Relaxed point defects in Ca2Y3Ni10Ir2 (Imm2)

Each is one defect in a periodic cell, named by the atoms that it adds and removes. Nearby atoms may have rearranged, and its site needn't be the most stable one. Unless it was free, the lattice is the bulk crystal's, which may come from another functional.

One interstitial He atom (Ca2HeIr2Ni10Y3), relaxed in r2SCAN with the lattice free:
18
Lattice="5.0562 0 0 -2.5281 -7.5465 -3.5771 0 -15.093 -14.3084" pbc="T T T"
Ca 2.528 -20.572 -16.215
Ni 1.304 -17.672 -15.127
Ni 3.752 -17.672 -15.127
He 0 -15.093 -13.997
Ni 2.528 -16.311 -13.083
Ni 2.528 -13.875 -13.083
Ni -1.34 -15.093 -11.205
Ni 1.34 -15.093 -11.205
Y 2.528 -12.552 -10.566
Ir 0 -11.302 -9.728
Ni 0 -13.846 -9.626
Ca 2.528 -9.614 -9.061
Y 0 -10.087 -6.989
Ni 2.528 -8.793 -6.049
Y 0 -7.546 -4.818
Ni 1.224 -4.968 -4.396
Ni 3.832 -4.968 -4.396
Ir 0 -3.79 -2.574
